Relaxed crystal structures

KIrPbH6 (F-43m), relaxed in r2SCAN:
{"group": "F-43m", "cell": {"a": 7.697}, "sites": [["K", "4a", 0, 0, 0], ["Ir", "4c", 0.25, 0.25, 0.25], ["Pb", "4b", 0.5, 0.5, 0.5], ["H", "24g", 0.0325, 0.25, 0.25]]}

KSrIrH6 (F-43m), relaxed in r2SCAN:
{"group": "F-43m", "cell": {"a": 7.74}, "sites": [["K", "4a", 0, 0, 0], ["Ir", "4c", 0.25, 0.25, 0.25], ["Sr", "4b", 0.5, 0.5, 0.5], ["H", "24g", 0.0336, 0.25, 0.25]]}

RbIrPbH6 (F-43m), relaxed in r2SCAN:
{"group": "F-43m", "cell": {"a": 7.875}, "sites": [["Rb", "4a", 0, 0, 0], ["Ir", "4c", 0.25, 0.25, 0.25], ["Pb", "4b", 0.5, 0.5, 0.5], ["H", "24g", 0.0373, 0.25, 0.25]]}

KIrSnH6 (R3m), relaxed in r2SCAN:
{"group": "R3m", "cell": {"a": 4.973, "c": 16.971}, "sites": [["K", "3a", 0, 0, 0], ["Ir", "3a", 0, 0, 0.2083], ["Sn", "3a", 0, 0, 0.4945], ["H", "9b", 0.1551, -0.1551, 0.2689], ["H", "9b", -0.1607, 0.1607, 0.1554]]}

RbIrPbH6 (R3m), relaxed in r2SCAN:
{"group": "R3m", "cell": {"a": 5.182, "c": 17.488}, "sites": [["Rb", "3a", 0, 0, 0], ["Ir", "3a", 0, 0, 0.2106], ["Pb", "3a", 0, 0, 0.4995], ["H", "9b", 0.1484, -0.1484, 0.2698], ["H", "9b", -0.154, 0.154, 0.1585]]}

BaIrTlH6 (F-43m), relaxed in r2SCAN:
{"group": "F-43m", "cell": {"a": 8.06}, "sites": [["Tl", "4a", 0, 0, 0], ["Ir", "4c", 0.25, 0.25, 0.25], ["Ba", "4b", 0.5, 0.5, 0.5], ["H", "24g", 0.042, 0.25, 0.25]]}

CsIrPbH6 (R3m), relaxed in r2SCAN:
{"group": "R3m", "cell": {"a": 5.174, "c": 19.233}, "sites": [["Cs", "3a", 0, 0, 0], ["Ir", "3a", 0, 0, 0.2033], ["Pb", "3a", 0, 0, 0.498], ["H", "9b", 0.1491, -0.1491, 0.2572], ["H", "9b", -0.1534, 0.1534, 0.1557]]}

RbIrPbH6 (F-43m), relaxed in PBEsol:
{"group": "F-43m", "cell": {"a": 7.794}, "sites": [["Rb", "4a", 0, 0, 0], ["Ir", "4c", 0.25, 0.25, 0.25], ["Pb", "4b", 0.5, 0.5, 0.5], ["H", "24g", 0.0345, 0.25, 0.25]]}

RbIrPbH6 (P63mc), relaxed in r2SCAN:
{"group": "P6_3mc", "cell": {"a": 5.171, "c": 11.103}, "sites": [["Rb", "2a", 0, 0, 0], ["Ir", "2b", "1/3", "2/3", 0.8037], ["Pb", "2b", "1/3", "2/3", 0.2346], ["H", "6c", 0.4812, 0.5188, 0.8972], ["H", "6c", 0.1788, 0.8212, 0.7218]]}

RbIrPbH6 (P3m1), relaxed in r2SCAN:
{"group": "P3m1", "cell": {"a": 5.138, "c": 5.65}, "sites": [["Rb", "1a", 0, 0, 0], ["Ir", "1b", "1/3", "2/3", 0.6046], ["Pb", "1c", "2/3", "1/3", 0.4684], ["H", "3d", 0.4817, 0.5183, 0.7894], ["H", "3d", 0.1779, 0.8221, 0.4437]]}

KIrPbH6 (P4/nmm), relaxed in r2SCAN:
{"group": "P4/nmm", "origin": 2, "cell": {"a": 5.459, "c": 7.903}, "sites": [["K", "2a", 0.75, 0.25, 0], ["Pb", "2b", 0.75, 0.25, 0.5], ["Ir", "2c", 0.25, 0.25, 0.2826], ["H", "2c", 0.25, 0.25, 0.0735], ["H", "2c", 0.25, 0.25, 0.4967], ["H", "8j", 0.4655, 0.4655, 0.2628]]}
